Relaxed structures from a DFT study of these cases:
- the etch step (*Ge)(*Si)(*SiCl)SiCl + Cl2(g) → (*Ge)(*Si)SiCl2 + *SiCl2 (Cl2 breaking the Si-Si dimer bond; Ge in place of one of the site's Si neighbours) on Si(100)-(2×1), with one Cl on each dimer atom
- the etch step Cl2(g) → Cl (held as an anion, near the surface but with no covalent bond to it) + Cl (on the site's own Si and its neighbour Si), with the surface's Si-Si (the named bond) parted (the first reaction of Cl2 near the Si-Si dimer bond of (*Ge)(*Si)(*SiCl)SiCl; Ge in place of one of the site's Si neighbours) on Si(100)-(2×1), with one Cl on each dimer atom

They can include metastable forms and reference structures, such as a clean host or a free molecule. Learned potentials proposed many of the starting structures, and made any amorphous part.

A slab (Cl8GeH16Si55), relaxed in r2SCAN+rVV10 with the first 32 atoms held:
80
Lattice="10.8715 0 0 0 10.8715 0 0 0 27.5" pbc="T T F"
H 0.805 0.805 6.004
H 6.24 0.804 6
H 1.913 1.913 6.004
H 7.35 1.914 6
H 3.523 3.523 6.004
H 8.958 3.522 6
H 4.63 4.63 6.004
H 10.068 4.632 6
H 0.804 6.24 6
H 6.241 6.241 6.004
H 1.914 7.35 6
H 7.348 7.348 6.004
H 3.522 8.958 6
H 8.959 8.959 6.004
H 4.632 10.068 6
H 10.066 10.066 6.004
Si 0 0 6.927
Si 5.436 0 6.927
Si 2.718 2.718 6.927
Si 8.154 2.718 6.927
Si 0 5.436 6.927
Si 5.436 5.436 6.927
Si 2.718 8.154 6.927
Si 8.154 8.154 6.927
Si 4.077 1.359 8.286
Si 9.513 1.359 8.286
Si 1.359 4.077 8.286
Si 6.795 4.077 8.286
Si 4.077 6.795 8.286
Si 9.513 6.795 8.286
Si 1.359 9.513 8.286
Si 6.795 9.513 8.286
Si 8.132 0.022 9.643
Si 5.459 2.696 9.643
Si 10.851 2.739 9.643
Si 8.173 5.414 9.641
Si 2.697 5.456 9.643
Si 0.021 8.134 9.641
Si 5.413 8.175 9.643
Si 2.739 10.848 9.643
Si 1.36 1.358 10.924
Si 4.078 4.076 10.923
Si 6.792 6.794 10.923
Si 9.513 9.515 10.923
Si 6.795 1.359 11.079
Si 9.51 4.076 11.073
Si 1.359 6.797 11.073
Si 4.077 9.512 11.079
Si 0.002 0 12.248
Si 2.727 2.709 12.24
Si 5.436 5.434 12.248
Si 8.148 8.159 12.241
Si 5.435 0 12.477
Si 8.158 2.717 12.475
Si 10.854 5.453 12.459
Si 2.719 8.149 12.475
Si 9.575 1.287 13.731
Si 4.012 1.424 13.727
Si 6.734 4.141 13.725
Si 4.149 6.732 13.731
Si 9.44 6.867 13.719
Si 6.859 9.448 13.725
Si 1.295 9.573 13.725
Ge 1.413 4.023 13.755
Si 2.22 0.491 14.943
Si 4.945 3.215 14.944
Si 7.652 5.939 14.936
Si 5.945 7.653 14.939
Si 10.368 8.655 14.936
Si 8.655 10.362 14.939
Si 0.493 2.18 14.968
Si 3.255 4.943 14.968
Cl 0.007 2.662 16.908
Cl 5.453 2.703 16.872
Cl 2.773 5.429 16.908
Cl 8.157 5.439 16.869
Cl 5.452 8.147 16.876
Cl 10.868 8.15 16.869
Cl 2.733 10.855 16.872
Cl 8.16 10.854 16.876

A slab (Cl10GeH16Si55), relaxed in r2SCAN+rVV10 with the first 32 atoms held:
82
Lattice="10.8715 0 0 0 10.8715 0 0 0 27.5" pbc="T T F"
H 0.805 0.805 6.004
H 6.24 0.804 6
H 1.913 1.913 6.004
H 7.35 1.914 6
H 3.523 3.523 6.004
H 8.958 3.522 6
H 4.63 4.63 6.004
H 10.068 4.632 6
H 0.804 6.24 6
H 6.241 6.241 6.004
H 1.914 7.35 6
H 7.348 7.348 6.004
H 3.522 8.958 6
H 8.959 8.959 6.004
H 4.632 10.068 6
H 10.066 10.066 6.004
Si 0 0 6.927
Si 5.436 0 6.927
Si 2.718 2.718 6.927
Si 8.154 2.718 6.927
Si 0 5.436 6.927
Si 5.436 5.436 6.927
Si 2.718 8.154 6.927
Si 8.154 8.154 6.927
Si 4.077 1.359 8.286
Si 9.513 1.359 8.286
Si 1.359 4.077 8.286
Si 6.795 4.077 8.286
Si 4.077 6.795 8.286
Si 9.513 6.795 8.286
Si 1.359 9.513 8.286
Si 6.795 9.513 8.286
Si 8.131 0.023 9.642
Si 5.459 2.696 9.644
Si 10.851 2.739 9.643
Si 8.174 5.414 9.641
Si 2.697 5.455 9.643
Si 0.022 8.134 9.642
Si 5.414 8.175 9.643
Si 2.739 10.849 9.643
Si 1.36 1.358 10.923
Si 4.078 4.075 10.925
Si 6.793 6.793 10.922
Si 9.512 9.514 10.921
Si 6.796 1.359 11.08
Si 9.509 4.076 11.074
Si 1.359 6.795 11.073
Si 4.077 9.514 11.078
Si 0 0 12.244
Si 2.726 2.708 12.243
Si 5.438 5.433 12.247
Si 8.149 8.158 12.241
Si 5.435 0.002 12.478
Si 8.158 2.718 12.479
Si 10.854 5.452 12.46
Si 2.719 8.15 12.471
Si 9.577 1.286 13.732
Si 4.013 1.426 13.731
Si 6.731 4.139 13.729
Si 4.152 6.735 13.725
Si 9.441 6.867 13.719
Si 6.859 9.448 13.725
Si 1.292 9.571 13.717
Ge 1.414 4.024 13.759
Si 2.227 0.478 14.94
Si 7.653 5.938 14.936
Si 5.947 7.652 14.94
Si 10.368 8.655 14.936
Si 8.655 10.362 14.939
Si 0.501 2.173 14.969
Si 4.94 3.22 14.953
Si 3.255 4.954 14.966
Cl 2.75 10.793 16.849
Cl 5.434 2.712 16.885
Cl 10.854 2.654 16.911
Cl 8.159 5.437 16.868
Cl 2.765 5.482 16.89
Cl 5.462 8.143 16.878
Cl 10.864 8.152 16.869
Cl 8.155 10.858 16.872
Cl 2.294 2.673 19.126
Cl 3.849 2.712 20.379

A slab (Cl10GeH16Si55), relaxed in r2SCAN+rVV10 with the first 32 atoms held:
82
Lattice="10.8715 0 0 0 10.8715 0 0 0 27.5" pbc="T T F"
H 0.805 0.805 6.004
H 6.24 0.804 6
H 1.913 1.913 6.004
H 7.35 1.914 6
H 3.523 3.523 6.004
H 8.958 3.522 6
H 4.63 4.63 6.004
H 10.068 4.632 6
H 0.804 6.24 6
H 6.241 6.241 6.004
H 1.914 7.35 6
H 7.348 7.348 6.004
H 3.522 8.958 6
H 8.959 8.959 6.004
H 4.632 10.068 6
H 10.066 10.066 6.004
Si 0 0 6.927
Si 5.436 0 6.927
Si 2.718 2.718 6.927
Si 8.154 2.718 6.927
Si 0 5.436 6.927
Si 5.436 5.436 6.927
Si 2.718 8.154 6.927
Si 8.154 8.154 6.927
Si 4.077 1.359 8.286
Si 9.513 1.359 8.286
Si 1.359 4.077 8.286
Si 6.795 4.077 8.286
Si 4.077 6.795 8.286
Si 9.513 6.795 8.286
Si 1.359 9.513 8.286
Si 6.795 9.513 8.286
Si 8.132 0.023 9.643
Si 5.459 2.697 9.643
Si 10.85 2.739 9.642
Si 8.173 5.414 9.642
Si 2.697 5.457 9.644
Si 0.022 8.134 9.641
Si 5.414 8.175 9.642
Si 2.739 10.848 9.643
Si 1.358 1.357 10.921
Si 4.079 4.076 10.924
Si 6.793 6.794 10.923
Si 9.515 9.515 10.922
Si 6.795 1.36 11.079
Si 9.51 4.076 11.074
Si 1.358 6.797 11.074
Si 4.077 9.51 11.078
Si 0.002 -0.001 12.249
Si 2.723 2.71 12.236
Si 8.15 8.159 12.239
Si 5.437 5.434 12.25
Si 5.435 0 12.473
Si 8.159 2.718 12.477
Si 10.854 5.452 12.461
Si 2.719 8.148 12.477
Si 9.575 1.286 13.732
Si 4.007 1.421 13.718
Si 6.734 4.14 13.729
Si 4.148 6.729 13.733
Si 9.439 6.867 13.72
Si 6.862 9.45 13.721
Si 1.297 9.574 13.727
Ge 1.415 4.024 13.757
Si 2.22 0.493 14.946
Si 4.944 3.204 14.937
Si 7.646 5.946 14.939
Si 5.939 7.663 14.936
Si 10.37 8.654 14.936
Si 8.656 10.361 14.942
Si 0.492 2.182 14.968
Si 3.259 4.938 14.975
Cl 5.468 2.633 16.841
Cl 2.726 0.002 16.88
Cl 0.004 2.664 16.907
Cl 2.782 5.422 16.915
Cl 8.184 5.447 16.873
Cl 0.003 8.146 16.867
Cl 5.435 8.193 16.857
Cl 8.172 10.844 16.883
Cl 5.909 5.387 19.092
Cl 4.342 5.225 20.321

A slab (Cl10GeH16Si55), relaxed in r2SCAN+rVV10 with the first 32 atoms held:
82
Lattice="10.8715 0 0 0 10.8715 0 0 0 27.5" pbc="T T F"
H 0.805 0.805 6.004
H 6.24 0.804 6
H 1.913 1.913 6.004
H 7.35 1.914 6
H 3.523 3.523 6.004
H 8.958 3.522 6
H 4.63 4.63 6.004
H 10.068 4.632 6
H 0.804 6.24 6
H 6.241 6.241 6.004
H 1.914 7.35 6
H 7.348 7.348 6.004
H 3.522 8.958 6
H 8.959 8.959 6.004
H 4.632 10.068 6
H 10.066 10.066 6.004
Si 0 0 6.927
Si 5.436 0 6.927
Si 2.718 2.718 6.927
Si 8.154 2.718 6.927
Si 0 5.436 6.927
Si 5.436 5.436 6.927
Si 2.718 8.154 6.927
Si 8.154 8.154 6.927
Si 4.077 1.359 8.286
Si 9.513 1.359 8.286
Si 1.359 4.077 8.286
Si 6.795 4.077 8.286
Si 4.077 6.795 8.286
Si 9.513 6.795 8.286
Si 1.359 9.513 8.286
Si 6.795 9.513 8.286
Si 8.131 0.023 9.642
Si 5.459 2.696 9.644
Si 10.851 2.739 9.644
Si 8.174 5.414 9.641
Si 2.697 5.455 9.643
Si 0.022 8.134 9.641
Si 5.414 8.175 9.643
Si 2.739 10.849 9.643
Si 1.36 1.358 10.924
Si 4.078 4.075 10.925
Si 6.794 6.793 10.921
Si 9.512 9.515 10.921
Si 6.796 1.359 11.08
Si 9.51 4.076 11.074
Si 1.359 6.795 11.073
Si 4.077 9.514 11.078
Si 0 -0.001 12.245
Si 2.726 2.709 12.244
Si 5.439 5.433 12.247
Si 8.149 8.159 12.24
Si 5.436 0.001 12.478
Si 8.158 2.717 12.478
Si 10.854 5.452 12.46
Si 2.72 8.149 12.471
Si 9.577 1.286 13.732
Si 4.014 1.426 13.731
Si 6.732 4.139 13.729
Si 4.153 6.735 13.725
Si 9.441 6.868 13.718
Si 6.86 9.448 13.724
Si 1.292 9.571 13.718
Ge 1.413 4.024 13.762
Si 2.227 0.478 14.94
Si 7.654 5.938 14.934
Si 5.947 7.652 14.94
Si 10.367 8.656 14.937
Si 8.654 10.363 14.939
Si 0.501 2.172 14.969
Si 4.941 3.22 14.953
Si 3.256 4.954 14.966
Cl 10.858 2.642 16.914
Cl 5.435 2.715 16.886
Cl 8.169 5.437 16.863
Cl 2.769 5.482 16.891
Cl 5.462 8.144 16.878
Cl 10.863 8.153 16.87
Cl 2.745 10.799 16.852
Cl 8.15 10.86 16.872
Cl 2.298 2.697 19.125
Cl 3.834 2.875 20.389

A slab (Cl10GeH16Si55), relaxed in r2SCAN+rVV10 with the first 32 atoms held:
82
Lattice="10.8715 0 0 0 10.8715 0 0 0 27.5" pbc="T T F"
H 0.805 0.805 6.004
H 6.24 0.804 6
H 1.913 1.913 6.004
H 7.35 1.914 6
H 3.523 3.523 6.004
H 8.958 3.522 6
H 4.63 4.63 6.004
H 10.068 4.632 6
H 0.804 6.24 6
H 6.241 6.241 6.004
H 1.914 7.35 6
H 7.348 7.348 6.004
H 3.522 8.958 6
H 8.959 8.959 6.004
H 4.632 10.068 6
H 10.066 10.066 6.004
Si 0 0 6.927
Si 5.436 0 6.927
Si 2.718 2.718 6.927
Si 8.154 2.718 6.927
Si 0 5.436 6.927
Si 5.436 5.436 6.927
Si 2.718 8.154 6.927
Si 8.154 8.154 6.927
Si 4.077 1.359 8.286
Si 9.513 1.359 8.286
Si 1.359 4.077 8.286
Si 6.795 4.077 8.286
Si 4.077 6.795 8.286
Si 9.513 6.795 8.286
Si 1.359 9.513 8.286
Si 6.795 9.513 8.286
Si 8.132 0.023 9.643
Si 5.459 2.697 9.643
Si 10.851 2.739 9.643
Si 8.173 5.414 9.642
Si 2.696 5.456 9.643
Si 0.022 8.135 9.641
Si 5.413 8.175 9.643
Si 2.739 10.848 9.643
Si 1.359 1.357 10.922
Si 4.078 4.076 10.923
Si 6.792 6.794 10.923
Si 9.514 9.515 10.922
Si 6.795 1.36 11.079
Si 9.51 4.077 11.074
Si 1.359 6.798 11.073
Si 4.077 9.511 11.079
Si 0.002 0 12.248
Si 2.726 2.708 12.238
Si 5.436 5.433 12.249
Si 8.151 8.158 12.239
Si 5.436 0.001 12.474
Si 8.158 2.718 12.476
Si 10.853 5.455 12.46
Si 2.718 8.15 12.476
Si 9.575 1.287 13.73
Si 4.01 1.422 13.724
Si 6.735 4.143 13.727
Si 4.15 6.734 13.731
Si 9.438 6.867 13.722
Si 6.862 9.45 13.719
Si 1.295 9.574 13.726
Ge 1.412 4.022 13.753
Si 2.219 0.492 14.945
Si 4.948 3.208 14.941
Si 7.649 5.943 14.943
Si 5.945 7.66 14.935
Si 10.368 8.655 14.937
Si 8.655 10.363 14.939
Si 0.492 2.181 14.968
Si 3.26 4.938 14.962
Cl 0.004 2.666 16.906
Cl 5.457 2.675 16.861
Cl 2.747 5.423 16.905
Cl 8.149 5.442 16.874
Cl 10.869 8.148 16.868
Cl 5.44 8.183 16.859
Cl 2.726 10.861 16.875
Cl 8.16 10.854 16.875
Cl 4.939 5.433 19.214
Cl 6.338 5.583 20.631

A slab (Cl10GeH16Si55), relaxed in r2SCAN+rVV10 with the first 32 atoms held:
82
Lattice="10.8715 0 0 0 10.8715 0 0 0 27.5" pbc="T T F"
H 0.805 0.805 6.004
H 6.24 0.804 6
H 1.913 1.913 6.004
H 7.35 1.914 6
H 3.523 3.523 6.004
H 8.958 3.522 6
H 4.63 4.63 6.004
H 10.068 4.632 6
H 0.804 6.24 6
H 6.241 6.241 6.004
H 1.914 7.35 6
H 7.348 7.348 6.004
H 3.522 8.958 6
H 8.959 8.959 6.004
H 4.632 10.068 6
H 10.066 10.066 6.004
Si 0 0 6.927
Si 5.436 0 6.927
Si 2.718 2.718 6.927
Si 8.154 2.718 6.927
Si 0 5.436 6.927
Si 5.436 5.436 6.927
Si 2.718 8.154 6.927
Si 8.154 8.154 6.927
Si 4.077 1.359 8.286
Si 9.513 1.359 8.286
Si 1.359 4.077 8.286
Si 6.795 4.077 8.286
Si 4.077 6.795 8.286
Si 9.513 6.795 8.286
Si 1.359 9.513 8.286
Si 6.795 9.513 8.286
Si 8.132 0.022 9.642
Si 5.459 2.696 9.644
Si 10.851 2.739 9.644
Si 8.174 5.414 9.641
Si 2.697 5.455 9.643
Si 0.021 8.134 9.642
Si 5.413 8.176 9.643
Si 2.739 10.849 9.643
Si 1.36 1.358 10.925
Si 4.078 4.075 10.924
Si 6.794 6.795 10.921
Si 9.512 9.515 10.922
Si 6.797 1.358 11.08
Si 9.51 4.076 11.075
Si 1.359 6.795 11.072
Si 4.077 9.513 11.079
Si -0.001 0.001 12.246
Si 2.727 2.709 12.243
Si 5.438 5.434 12.245
Si 8.149 8.159 12.241
Si 5.436 0.001 12.478
Si 8.159 2.716 12.479
Si 10.855 5.451 12.46
Si 2.719 8.149 12.471
Si 9.578 1.288 13.736
Si 4.012 1.422 13.731
Si 6.732 4.14 13.725
Si 4.152 6.734 13.725
Si 9.44 6.866 13.719
Si 6.859 9.448 13.726
Si 1.292 9.57 13.717
Ge 1.411 4.019 13.759
Si 2.222 0.479 14.94
Si 4.937 3.222 14.943
Si 7.653 5.938 14.936
Si 5.946 7.651 14.941
Si 10.367 8.654 14.937
Si 8.655 10.362 14.94
Si 0.499 2.174 14.978
Si 3.25 4.954 14.965
Cl 0.027 2.648 16.922
Cl 5.473 2.715 16.875
Cl 8.162 5.434 16.866
Cl 2.764 5.479 16.89
Cl 5.46 8.142 16.879
Cl 10.864 8.152 16.869
Cl 2.744 10.799 16.85
Cl 8.158 10.854 16.876
Cl 3.201 2.682 19.129
Cl 1.692 2.492 20.423

A slab (Cl10GeH16Si55), relaxed in r2SCAN+rVV10 with the first 32 atoms held:
82
Lattice="10.8715 0 0 0 10.8715 0 0 0 27.5" pbc="T T F"
H 0.805 0.805 6.004
H 6.24 0.804 6
H 1.913 1.913 6.004
H 7.35 1.914 6
H 3.523 3.523 6.004
H 8.958 3.522 6
H 4.63 4.63 6.004
H 10.068 4.632 6
H 0.804 6.24 6
H 6.241 6.241 6.004
H 1.914 7.35 6
H 7.348 7.348 6.004
H 3.522 8.958 6
H 8.959 8.959 6.004
H 4.632 10.068 6
H 10.066 10.066 6.004
Si 0 0 6.927
Si 5.436 0 6.927
Si 2.718 2.718 6.927
Si 8.154 2.718 6.927
Si 0 5.436 6.927
Si 5.436 5.436 6.927
Si 2.718 8.154 6.927
Si 8.154 8.154 6.927
Si 4.077 1.359 8.286
Si 9.513 1.359 8.286
Si 1.359 4.077 8.286
Si 6.795 4.077 8.286
Si 4.077 6.795 8.286
Si 9.513 6.795 8.286
Si 1.359 9.513 8.286
Si 6.795 9.513 8.286
Si 2.722 0.005 9.626
Si 8.132 0.026 9.637
Si 5.463 2.706 9.641
Si 2.694 5.446 9.643
Si 0.023 8.131 9.635
Si 5.429 8.148 9.625
Si 10.849 2.742 9.669
Si 8.176 5.411 9.664
Si 4.079 4.074 10.933
Si 9.515 9.516 10.906
Si 1.371 1.372 10.967
Si 6.786 6.781 10.958
Si 4.074 9.51 10.977
Si 6.812 1.384 11.069
Si 9.509 4.077 11.125
Si 1.341 6.773 11.064
Si 10.823 0.03 12.25
Si 8.203 8.126 12.237
Si 2.817 2.669 12.296
Si 5.356 5.471 12.294
Si 2.674 8.224 12.36
Si 5.476 10.796 12.353
Si 8.095 2.763 12.542
Si 0.042 5.41 12.527
Si 4.054 1.197 13.678
Si 4.119 6.951 13.667
Si 1.22 9.535 13.667
Si 6.932 9.486 13.65
Si 9.581 1.351 13.772
Ge 1.581 4 13.839
Si 6.572 4.169 13.808
Si 9.434 6.807 13.761
Si 2.206 0.356 14.914
Si 5.958 7.792 14.899
Si 10.321 8.645 14.935
Si 8.685 10.383 14.93
Si 0.571 2.15 14.999
Si 7.573 5.978 14.969
Si 5.22 2.639 15.093
Si 2.98 5.545 15.128
Cl 6.737 2.113 16.349
Cl 1.507 6.16 16.387
Cl 3.622 2.683 16.479
Cl 4.59 5.454 16.492
Cl 5.523 8.559 16.76
Cl 2.613 10.461 16.782
Cl 8.109 5.563 16.915
Cl 0.059 2.564 16.951
Cl 10.612 8.448 16.965
Cl 8.345 10.573 16.952

A slab (Cl10GeH16Si55), relaxed in r2SCAN+rVV10 with the first 32 atoms held:
82
Lattice="10.8715 0 0 0 10.8715 0 0 0 27.5" pbc="T T F"
H 0.805 0.805 6.004
H 6.24 0.804 6
H 1.913 1.913 6.004
H 7.35 1.914 6
H 3.523 3.523 6.004
H 8.958 3.522 6
H 4.63 4.63 6.004
H 10.068 4.632 6
H 0.804 6.24 6
H 6.241 6.241 6.004
H 1.914 7.35 6
H 7.348 7.348 6.004
H 3.522 8.958 6
H 8.959 8.959 6.004
H 4.632 10.068 6
H 10.066 10.066 6.004
Si 0 0 6.927
Si 5.436 0 6.927
Si 2.718 2.718 6.927
Si 8.154 2.718 6.927
Si 0 5.436 6.927
Si 5.436 5.436 6.927
Si 2.718 8.154 6.927
Si 8.154 8.154 6.927
Si 4.077 1.359 8.286
Si 9.513 1.359 8.286
Si 1.359 4.077 8.286
Si 6.795 4.077 8.286
Si 4.077 6.795 8.286
Si 9.513 6.795 8.286
Si 1.359 9.513 8.286
Si 6.795 9.513 8.286
Si 8.13 0.022 9.637
Si 0.01 2.719 9.626
Si 5.449 2.692 9.645
Si 8.146 5.429 9.623
Si 2.706 5.46 9.641
Si 0.026 8.134 9.637
Si 5.408 8.18 9.663
Si 2.741 10.849 9.671
Si 4.073 4.074 10.932
Si 9.516 9.517 10.909
Si 1.375 1.369 10.972
Si 9.511 4.07 10.968
Si 6.777 6.789 10.952
Si 6.772 1.337 11.072
Si 1.388 6.816 11.065
Si 4.078 9.513 11.131
Si 8.113 8.211 12.232
Si 2.686 2.802 12.305
Si 5.468 5.357 12.284
Si 10.784 5.49 12.329
Si 0.034 10.819 12.257
Si 8.236 2.666 12.358
Si 5.394 0.056 12.549
Si 2.769 8.09 12.545
Si 6.944 4.107 13.64
Si 9.475 6.93 13.629
Si 9.544 1.214 13.68
Ge 1.191 4.077 13.718
Si 3.983 1.577 13.814
Si 4.183 6.573 13.815
Si 6.806 9.438 13.772
Si 1.359 9.574 13.776
Si 0.366 2.174 14.949
Si 7.796 5.932 14.882
Si 10.383 8.667 14.921
Si 8.654 10.311 14.944
Si 2.188 0.568 14.986
Si 5.997 7.563 14.974
Si 5.531 2.932 15.066
Si 2.665 5.265 15.152
Cl 6.183 1.42 16.267
Cl 2.239 6.827 16.395
Cl 5.468 4.498 16.477
Cl 2.652 3.686 16.551
Cl 8.574 5.449 16.727
Cl 10.491 2.529 16.833
Cl 2.636 0.044 16.929
Cl 5.613 8.071 16.934
Cl 10.546 8.258 16.93
Cl 8.473 10.584 16.98
